Relaxed structures from a DFT study of the aqueous cleavage of the Ge-H bond of Ge(SiH3)F2-H (a cluster model of SiGe) by HF; 3 further explicit waters

They can include metastable forms and fragments. Learned potentials proposed many of the starting structures.

The reactants' complex (3 F, 1 Ge, 11 H, 3 O and 1 Si atoms, singlet), relaxed in B3LYP-D4 in a continuum of water:
19
pbc="F F F"
F 2.081 -1.581 2.238
Ge 0.695 -1.354 1.1
F -0.081 -2.941 1.475
Si -0.686 0.387 1.968
H 1.325 -1.549 -0.278
F 2.064 1.026 0.738
O 1.53 1.784 -1.485
O -1.433 -1.32 -0.705
O -0.9 0.953 -2.173
H -1.962 -0.232 2.401
H -0.931 1.384 0.906
H 0.007 0.994 3.128
H 0.617 1.464 -1.752
H 1.846 1.342 -0.211
H 2.144 1.411 -2.138
H -1.265 -2.11 -1.244
H -2.342 -1.434 -0.381
H -1.563 1.622 -1.942
H -1.145 0.155 -1.646

The products' complex (3 F, 1 Ge, 11 H, 3 O and 1 Si atoms, singlet), relaxed in B3LYP-D4 in a continuum of water:
19
pbc="F F F"
F 0.051 1.673 2.666
Ge -0.003 1.496 0.85
F 0.356 3.219 0.612
Si -2.152 0.486 0.526
H -0.176 -1.919 1.705
F 1.583 0.667 0.844
O 2.026 -1.864 -0.286
O 0.188 1.478 -1.314
O 0.551 -0.892 -2.366
H -1.941 -0.675 -0.362
H -2.676 0.101 1.852
H -2.978 1.531 -0.118
H -0.299 -1.353 -2.434
H 1.927 -1.048 0.242
H 1.598 -2.554 0.244
H 0.334 0.573 -1.744
H 0.884 2.064 -1.656
H 1.049 -1.364 -1.651
H -0.319 -1.618 2.39

An intermediate (3 F, 1 Ge, 11 H, 3 O and 1 Si atoms, singlet), relaxed in B3LYP-D4 in a continuum of water:
19
pbc="F F F"
F -1.032 -0.919 1.367
Ge 0.908 -1.599 1.523
F 2.629 -2.352 1.521
Si 1.557 0.683 1.238
H 0.418 -2.432 2.709
F 0.556 -2.469 -0.038
O -1.53 2.61 -0.618
O -0.198 -1.122 -2.286
O -1.882 0.047 -0.733
H 0.874 1.503 2.267
H 3.027 0.83 1.362
H 1.119 1.108 -0.114
H 0.209 -1.664 -1.575
H -0.598 2.841 -0.768
H -2.024 3.101 -1.295
H -1.24 -0.348 -1.428
H 0.51 -0.534 -2.594
H -1.563 -0.34 0.172
H -1.742 1.055 -0.711

An intermediate (3 F, 1 Ge, 11 H, 3 O and 1 Si atoms, singlet), relaxed in B3LYP-D4 in a continuum of water:
19
pbc="F F F"
F 1.154 0.122 2.72
Ge 1.109 -0.041 0.898
F -0.171 -1.32 0.934
Si 3.248 -0.965 0.368
H 0.441 1.285 0.541
F -1.11 1.338 -2.339
O -2.824 -0.623 0.729
O 0.859 -0.333 -1.53
O -2.611 1.721 -0.509
H 3.983 -1.221 1.628
H 3.97 0.019 -0.47
H 3.014 -2.225 -0.372
H -2.711 0.866 0.004
H -1.902 -0.923 0.871
H -3.218 -0.584 1.615
H 0.131 0.244 -1.856
H 0.616 -1.232 -1.801
H -1.751 1.514 -1.544
H -2.226 2.359 0.113
